CrSn12 (Im-3)

CrSn12 was modelled from CrAl12 (Im-3; itself a constructed crystal) by replacing Al by Sn.

The geometry is from PBEsol (420 eV cutoff) under symmetry constraints. Values from the hybrid HSE06, the machine-learned potential SevenNet-l3i5 and r2SCAN follow a separate relaxation.

Computing times, on virtual CPUs of a shared AMD EPYC server
Method | k-points | One run
PBEsol | 6×6×6 | 92 s on 1 CPU
r2SCAN | 6×6×6 | 66 s on 2 CPUs
HSE06 | 6×6×6 | 1.8 min on 16 CPUs
HSE12s | 6×6×6 | 1.7 min on 16 CPUs
SevenNet-l3i5 | n/a | under 1 s on 1 CPU
PBEsol+DMFT (w2dynamics) | 6×6×6 | not given
One run is the wall time to compute the 13-atom cell from scratch, at fixed geometry with those k-points, plus any analysis of its bands, orbitals and charges, which differs between methods. DMFT's k-points and times are for primitive cells, which can have fewer atoms, and one run covers its bands and all the iterations of its loop.

HSE06 tends to make a metal's bands too wide and its moments too large, so a GGA is often nearer to measurement. The density of states is a broadened average over interpolated bands, and can be 20% or more from the value at the Fermi level itself. Bulk CrSn12 was computed with parallel spins. At its relaxed geometry under PBEsol, the lower of two antiparallel starts ends within 15 meV per magnetic atom, so the true order is left open.

data_CrSn12
_symmetry_space_group_name_H-M 'Im-3'
_symmetry_Int_Tables_number 204
_cell_length_a 8.711
_cell_length_b 8.711
_cell_length_c 8.711
_cell_angle_alpha 90
_cell_angle_beta 90
_cell_angle_gamma 90
loop_
_atom_site_label
_atom_site_fract_x
_atom_site_fract_y
_atom_site_fract_z
Sn1 0 0.3073 0.1799
Cr1 0 0 0

Property | PBEsol | HSE06 | SevenNet-l3i5 | r2SCAN
Formation energy (eV/atom) | 0.074 | 0.161 | 0.107 | 0.224
Spin moment per atom (μB) | 0.25 | 0.31 | n/a | 0.28
Volume per atom (Å³) | 25.42 | 26.35 | 26.65 | 26.36
Bulk modulus (GPa) | 54 | n/a | 38 | 48
Density of states within 0.4 eV of E_F (states/eV per atom) | 0.56 | 0.46 | n/a | 0.51
Shear modulus (GPa) | 10 | n/a | 4 | 7
Debye temperature from elasticity (K) | 132 | n/a | 82 | 109
Highest phonon at Γ (cm⁻¹) | 115 | n/a | 140 | 107

It has no band gap in PBEsol. It has none in HSE06 or HSE12s either. Dynamical mean-field theory (PBEsol+DMFT in w2dynamics; U = 4.5 eV and J = 0.7 eV on Cr d) describes the paramagnet at 600 K. Such results depend on U and J. The paramagnet is a metal whose carriers scatter off the localised d electrons of Cr, so no mass enhancement is given. It has unscreened d moments of up to 4.0 μB.

At 0 K, PBEsol finds no imaginary vibration at the zone centre. In PBEsol it is unstable against its elements.